Relaxed crystal structures

Rb2BrClF8 (Immm), relaxed in r2SCAN:
{"group": "Immm", "cell": {"a": 5.308, "b": 6.594, "c": 11.707}, "sites": [["Rb", "4i", 0, 0, 0.2857], ["Br", "2b", 0, 0.5, 0.5], ["Cl", "2d", 0.5, 0, 0.5], ["F", "4h", 0, 0.2117, 0.5], ["F", "4j", 0.5, 0, 0.1643], ["F", "8l", 0, 0.3073, 0.1111]]}

Be6BCl3F12 (R3m), relaxed in r2SCAN:
{"group": "R3m", "cell": {"a": 12.35, "c": 7.084}, "sites": [["Be", "18c", 0.2403, 0.2404, 0.5], ["F", "9b", 0.1091, -0.1091, 0.5538], ["F", "9b", 0.2197, -0.2197, 0.1022], ["F", "18c", 0.7103, 0.6715, 0.6728], ["B", "3a", 0, 0, 1.0092], ["Cl", "9b", 0.081, -0.081, 1.0078]]}

Be4BCl3F8 (Amm2), relaxed in r2SCAN:
{"group": "Amm2", "cell": {"a": 11.954, "b": 5.083, "c": 8.844}, "sites": [["Be", "4c", 0.1301, 0, 0.3333], ["Be", "4c", 0.13, 0, 0.6662], ["F", "2a", 0, 0, 0.3331], ["F", "2a", 0, 0, 0.6661], ["F", "4c", 0.1709, 0, 0.4998], ["F", "8f", 0.1712, 0.2505, 0.2502], ["B", "2b", 0.5, 0, 0.0766], ["Cl", "4c", 0.3731, 0, -0.0195], ["Cl", "2b", 0.5, 0, 0.2724]]}

Be8BCl3F16 (Pmm2), relaxed in r2SCAN:
{"group": "Pmm2", "cell": {"a": 11.979, "b": 5.064, "c": 8.775}, "sites": [["Be", "2e", 0.1299, 0, 0.3333], ["Be", "2e", 0.1297, 0, 0.6664], ["Be", "2f", 0.1297, 0.5, 0.8333], ["Be", "2f", 0.1298, 0.5, 0.1669], ["F", "1a", 0, 0, 0.3336], ["F", "1a", 0, 0, 0.6666], ["F", "1b", 0, 0.5, 0.8327], ["F", "1b", 0, 0.5, 0.1668], ["F", "2e", 0.1715, 0, 0.5001], ["F", "2f", 0.171, 0.5, 0], ["F", "4i", 0.1714, 0.2502, 0.2503], ["F", "4i", 0.1714, 0.2498, 0.7502], ["B", "1c", 0.5, 0, 0.0793], ["Cl", "2e", 0.3744, 0, 0.9798], ["Cl", "1c", 0.5, 0, 0.2776]]}

Be6SiCl4F12 (I-43m), relaxed in r2SCAN:
{"group": "I-43m", "cell": {"a": 8.736}, "sites": [["Be", "12d", 0.25, 0.5, 0], ["F", "24g", 0.1436, 0.1436, 0.5034], ["Si", "2a", 0, 0, 0], ["Cl", "8c", 0.1325, 0.1325, 0.1325]]}

Be10AlCl3F20 (C2), relaxed in r2SCAN:
{"group": "I2", "cell": {"a": 8.766, "b": 13.268, "c": 8.886, "beta": 85.92}, "sites": [["Be", "4c", 0.2387, 0.1135, 0.0207], ["Be", "4c", -0.0503, 0.1136, 0.2372], ["Be", "4c", 0.239, -0.1063, 0.0189], ["Be", "4c", -0.0513, -0.1064, 0.2366], ["Be", "2b", 0.5, 0.2542, 0], ["Be", "2b", 0.5, 0.7527, 0], ["F", "4c", 0.3655, 0.1866, 0.0599], ["F", "4c", -0.0537, 0.1864, 0.3712], ["F", "4c", 0.3647, -0.1801, 0.0597], ["F", "4c", -0.0501, -0.1799, 0.3692], ["F", "4c", 0.2997, 0.0036, 0.0211], ["F", "4c", -0.067, 0.0036, 0.2957], ["F", "4c", 0.1016, 0.1236, 0.1389], ["F", "4c", -0.1853, 0.1371, 0.1386], ["F", "4c", 0.0978, -0.1156, 0.1328], ["F", "4c", -0.1899, -0.1292, 0.1423], ["Al", "2a", 0, 0.5011, 0], ["Cl", "2a", 0, 0.6569, 0], ["Cl", "4c", 0.1692, 0.4225, 0.1001]]}

Be6BCl3F12 (R-3m), relaxed in r2SCAN:
{"group": "R-3m", "cell": {"a": 13.157, "c": 14.083}, "sites": [["Be", "36i", 1.0001, 0.2252, 0.1066], ["F", "18h", 0.9049, 0.0951, 0.1232], ["F", "18g", 0.3598, 0, 0.5], ["F", "18h", 0.121, 0.879, 0.1345], ["F", "18f", 0.2545, 0, 0], ["B", "6c", 0, 0, 0.3641], ["Cl", "18h", 0.9237, 0.0763, 0.365]]}

Be8BCl3F16 (P2), relaxed in r2SCAN:
{"group": "P2", "cell": {"a": 11.405, "b": 8.773, "c": 5.065, "beta": 81.44}, "sites": [["Be", "2e", 0.3622, 0, 0.0454], ["Be", "2e", 0.362, 0.333, 0.047], ["Be", "2e", 0.3622, 0.833, 0.5456], ["Be", "2e", 0.3622, 0.4997, 0.5468], ["F", "1c", 0.5, -0.0001, 0], ["F", "1c", 0.5, 0.3326, 0], ["F", "1d", 0.5, 0.8326, 0.5], ["F", "1d", 0.5, 0.5008, 0.5], ["F", "2e", 0.3177, 0.1664, 0.0616], ["F", "2e", 0.3176, 0.6665, 0.5615], ["F", "2e", 0.318, 0.9153, 0.3092], ["F", "2e", 0.3183, 0.4157, 0.3125], ["F", "2e", 0.3182, 0.9175, 0.8091], ["F", "2e", 0.3182, 0.4168, 0.8119], ["B", "1a", 0, 0.5797, 0], ["Cl", "1a", 0, 0.3814, 0], ["Cl", "2e", 0.1023, 0.6792, 0.1565]]}

Be13BCl5F24 (Cm), relaxed in r2SCAN:
{"group": "Cm", "cell": {"a": 12.005, "b": 12.138, "c": 8.502, "beta": 93.73}, "sites": [["Be", "4b", 0.1299, 0.127, 0.4904], ["Be", "4b", 0.2574, 0.2411, 0.2522], ["Be", "4b", 0.3798, 0.1218, 0.0173], ["Be", "4b", 0.6352, 0.1214, 0.9883], ["Be", "4b", 0.7574, 0.2412, 0.7527], ["Be", "4b", 0.8845, 0.1273, 0.515], ["F", "2a", 0.1366, 0, 0.5037], ["F", "2a", 0.6741, 0, 0.9962], ["F", "4b", 0.3485, 0.1701, 0.1784], ["F", "4b", 0.8403, 0.1646, 0.6736], ["F", "2a", 0.8773, 0, 0.5049], ["F", "2a", 0.3403, 0, 1.0077], ["F", "4b", 0.1665, 0.3306, 0.8265], ["F", "4b", 0.6731, 0.3355, 0.3304], ["F", "4b", 0.0072, 0.1644, 0.503], ["F", "4b", 0.5076, 0.1264, 0.0033], ["F", "4b", 0.8203, 0.3095, 0.8835], ["F", "4b", 0.3129, 0.318, 0.3791], ["F", "4b", 0.6963, 0.1888, 0.1218], ["F", "4b", 0.2017, 0.1819, 0.6261], ["B", "2a", 0.0096, 0, 0.0011], ["Cl", "2a", 0.9297, 0, 0.1639], ["Cl", "4b", 0.049, 0.1233, 0.9186], ["Be", "2a", 0.5076, 0, 0.5023], ["Cl", "2a", 0.4038, 0, 0.6442], ["Cl", "2a", 0.6115, 0, 0.3605]]}

Be8B2Cl5F17 (Pmm2), relaxed in r2SCAN:
{"group": "Pmm2", "cell": {"a": 12.239, "b": 5.068, "c": 8.782}, "sites": [["Be", "2e", 0.1272, 0, 0.3333], ["Be", "2e", 0.1269, 0, 0.6664], ["Be", "2f", 0.127, 0.5, 0.8338], ["Be", "2f", 0.1271, 0.5, 0.1669], ["F", "1a", 0, 0, 0.3333], ["F", "1a", 0, 0, 0.6657], ["F", "1b", 0, 0.5, 0.8339], ["F", "1b", 0, 0.5, 0.167], ["F", "2e", 0.1678, 0, 0.5], ["F", "2f", 0.1676, 0.5, 0.0003], ["F", "4i", 0.1679, 0.2504, 0.2505], ["F", "4i", 0.1672, 0.2496, 0.7504], ["B", "1c", 0.5, 0, 0.0397], ["Cl", "2e", 0.3767, 0, 0.9413], ["Cl", "1c", 0.5, 0, 0.2377], ["B", "1d", 0.5, 0.5, 0.6115], ["Cl", "2f", 0.3758, 0.5, 0.5149], ["F", "1d", 0.5, 0.5, 0.7608]]}

Be8B2Cl5F17 (Pm), relaxed in r2SCAN:
{"group": "Pm", "cell": {"a": 5.06, "b": 12.451, "c": 8.762, "beta": 90.02}, "sites": [["Be", "2c", 0, 0.3752, 0], ["Be", "2c", 0.0225, 0.375, 0.3334], ["Be", "2c", 0.4982, 0.3752, 0.8332], ["Be", "2c", 0.5223, 0.3751, 0.4996], ["B", "1a", 0.4872, 0, 0.1944], ["B", "1a", 0.9941, 0, 0.763], ["Cl", "1a", 0.25, 0, 0.3383], ["Cl", "2c", 0.6064, 0.121, 0.1231], ["Cl", "2c", 0.8937, 0.1219, 0.6849], ["F", "1a", 0.1507, 0, 0.8825], ["F", "1b", 0.0017, 0.5, 0], ["F", "1b", 0.0218, 0.5, 0.3335], ["F", "1b", 0.4971, 0.5, 0.8329], ["F", "1b", 0.5225, 0.5, 0.4995], ["F", "2c", 0.0106, 0.3351, 0.1666], ["F", "2c", 0.2431, 0.3347, 0.9106], ["F", "2c", 0.2784, 0.335, 0.4106], ["F", "2c", 0.5107, 0.3352, 0.6665], ["F", "2c", 0.7427, 0.336, 0.923], ["F", "2c", 0.7788, 0.3349, 0.4231]]}

Be8BCl3F16 (Imm2), relaxed in r2SCAN:
{"group": "Imm2", "cell": {"a": 5.111, "b": 12.48, "c": 12.448}, "sites": [["Be", "4d", 0, 0.1186, 0.2882], ["Be", "4d", 0, 0.1181, 0.704], ["Be", "4d", 0, 0.2939, 0.1149], ["Be", "4d", 0, 0.2939, 0.8773], ["F", "2a", 0, 0, 0.2532], ["F", "2a", 0, 0, 0.7431], ["F", "4d", 0, 0.2578, -0.0039], ["F", "4d", 0, 0.1931, 0.1884], ["F", "4d", 0, 0.1958, 0.8011], ["F", "8e", 0.2498, 0.1392, 0.3558], ["F", "8e", 0.2503, 0.1388, 0.6365], ["B", "2b", 0, 0.5, 0.4863], ["Cl", "2b", 0, 0.5, 0.6255], ["Cl", "4d", 0, 0.6202, 0.4166]]}

Be8BCl3F16 (P6/m), relaxed in r2SCAN:
{"group": "P6/m", "cell": {"a": 10.006, "c": 10.792}, "sites": [["Be", "4h", "1/3", "2/3", 0.1435], ["Be", "12l", 0.1945, 0.3354, 0.1442], ["F", "2c", "1/3", "2/3", 0], ["F", "6j", 0.1934, 0.3338, 0], ["F", "12l", 0.2389, -0.0267, 0.1909], ["F", "12l", 0.2926, 0.5043, 0.189], ["B", "2d", "1/3", "2/3", 0.5], ["Cl", "6k", 0.524, 0.7074, 0.5]]}
